Relaxed structures: Rh(111) on MoN(10−10) (δ-MoN structure)

The metal film is strained to fit the substrate, and the learned potential PET-MAD placed it. DFT then relaxed the substrate's upper half and the film's two nearest planes, with the rest of the film rigid.

The substrate's slab alone (48 Mo and 48 N atoms), relaxed in r2SCAN+rVV10:
96
Lattice="-5.7234 5.6299 0 -5.7234 -11.2597 0 0 0 28.1143" pbc="T T F"
N -7.148 -7.064 5.5
N -7.148 -1.434 5.5
N -1.424 -1.434 5.5
N -4.288 -7.074 5.59
N -7.145 -4.247 5.603
N -4.287 -1.444 5.59
N -7.145 1.383 5.603
N -1.422 1.383 5.603
N -4.287 4.186 5.59
Mo -8.536 -8.435 6.243
Mo -8.539 -5.682 6.24
Mo -5.752 -5.687 6.238
Mo -8.536 -2.805 6.243
Mo -2.812 -2.805 6.243
Mo -8.539 -0.052 6.24
Mo -5.752 -0.058 6.238
Mo -2.816 -0.052 6.24
Mo -5.752 5.572 6.238
Mo -5.762 -8.437 6.262
Mo -5.762 -2.807 6.262
Mo -5.762 2.823 6.262
N -10.011 -4.239 6.772
N -4.288 -4.239 6.772
N -4.288 1.391 6.772
N -8.572 -7.098 7.829
N -5.728 -7.012 7.83
N -8.572 -1.468 7.829
N -2.849 -1.468 7.829
N -5.728 -1.382 7.83
N -5.728 4.248 7.83
Mo -4.334 -8.477 8.55
Mo -9.959 -5.621 8.526
Mo -4.236 -5.621 8.526
Mo -4.334 -2.847 8.55
Mo -4.236 0.009 8.526
Mo -4.334 2.782 8.55
Mo -7.099 -8.467 8.59
Mo -7.216 -5.609 8.553
Mo -7.099 -2.838 8.59
Mo -7.216 0.021 8.553
Mo -1.493 0.021 8.553
Mo -7.099 2.792 8.59
N -5.723 -9.984 9.42
N -5.723 -4.354 9.42
N -8.585 -4.176 9.421
N -2.862 -4.176 9.421
N -5.723 1.276 9.42
N -2.862 1.454 9.421
N -10.007 -7.028 10.234
N -4.283 -7.028 10.234
N -4.283 -1.398 10.234
N -7.153 -7.021 10.269
N -7.152 -1.391 10.269
N -1.429 -1.391 10.269
Mo -5.707 -8.455 11.071
Mo -8.589 -8.425 11.132
Mo -5.711 -5.685 11.136
Mo -8.589 -2.795 11.132
Mo -5.707 -2.825 11.071
Mo -2.865 -2.795 11.132
Mo -5.711 -0.055 11.136
Mo -5.707 2.805 11.071
Mo -5.71 5.575 11.136
Mo -8.593 -5.657 11.153
Mo -8.593 -0.027 11.153
Mo -2.87 -0.027 11.153
N -7.143 -9.855 11.838
N -10.022 -4.221 11.845
N -7.143 -4.225 11.838
N -4.298 -4.221 11.845
N -7.143 1.405 11.838
N -4.298 1.409 11.845
N -8.582 -7.023 12.908
N -8.582 -1.394 12.908
N -2.858 -1.393 12.908
Mo -7.112 -8.466 13.41
Mo -4.326 -8.464 13.422
Mo -10.058 -5.587 13.437
Mo -7.109 -5.581 13.435
Mo -4.335 -5.587 13.437
Mo -7.112 -2.837 13.41
Mo -4.326 -2.834 13.422
Mo -7.109 0.049 13.435
Mo -4.335 0.043 13.437
Mo -1.386 0.049 13.435
Mo -7.112 2.793 13.41
Mo -4.326 2.796 13.422
N -5.721 -7.03 14.061
N -8.58 -4.181 14.082
N -2.857 -4.181 14.082
N -5.721 -1.4 14.061
N -2.857 1.449 14.082
N -5.721 4.23 14.061
N -5.721 -9.841 14.176
N -5.721 -4.211 14.176
N -5.721 1.419 14.176

The strained film alone (60 Rh atoms), relaxed in r2SCAN+rVV10:
60
Lattice="-5.7234 5.6299 0 -5.7234 -11.2597 0 0 0 28.1143" pbc="T T F"
Rh -5.389 -9.09 16.473
Rh -7.297 -7.214 16.473
Rh -4.626 -6.463 16.473
Rh -9.204 -5.337 16.473
Rh -6.534 -4.586 16.473
Rh -3.863 -3.836 16.473
Rh -8.441 -2.71 16.473
Rh -5.77 -1.959 16.473
Rh -3.1 -1.208 16.473
Rh -0.429 -0.458 16.473
Rh -7.678 -0.083 16.473
Rh -5.007 0.668 16.473
Rh -2.336 1.419 16.473
Rh -6.915 2.545 16.473
Rh -4.244 3.295 16.473
Rh -6.917 -8.738 18.606
Rh -4.246 -7.988 18.606
Rh -8.825 -6.862 18.606
Rh -6.154 -6.111 18.606
Rh -3.483 -5.36 18.606
Rh -10.733 -4.985 18.606
Rh -8.062 -4.235 18.606
Rh -5.391 -3.484 18.606
Rh -2.72 -2.733 18.606
Rh -7.298 -1.607 18.606
Rh -4.628 -0.857 18.606
Rh -1.957 -0.106 18.606
Rh -6.535 1.02 18.606
Rh -3.864 1.771 18.606
Rh -5.772 3.647 18.606
Rh -6.548 -10.262 20.72
Rh -8.456 -8.385 20.72
Rh -5.785 -7.634 20.72
Rh -10.363 -6.509 20.72
Rh -7.692 -5.758 20.72
Rh -5.022 -5.007 20.72
Rh -2.351 -4.257 20.72
Rh -9.6 -3.881 20.72
Rh -6.929 -3.131 20.72
Rh -4.258 -2.38 20.72
Rh -1.588 -1.629 20.72
Rh -8.837 -1.254 20.72
Rh -6.166 -0.503 20.72
Rh -3.495 0.247 20.72
Rh -5.403 2.124 20.72
Rh -5.403 -9.136 22.907
Rh -7.311 -7.259 22.907
Rh -4.64 -6.508 22.907
Rh -9.219 -5.383 22.907
Rh -6.548 -4.632 22.907
Rh -3.877 -3.881 22.907
Rh -8.456 -2.755 22.907
Rh -5.785 -2.005 22.907
Rh -3.114 -1.254 22.907
Rh -0.443 -0.503 22.907
Rh -7.693 -0.128 22.907
Rh -5.022 0.623 22.907
Rh -2.351 1.373 22.907
Rh -6.929 2.499 22.907
Rh -4.258 3.25 22.907
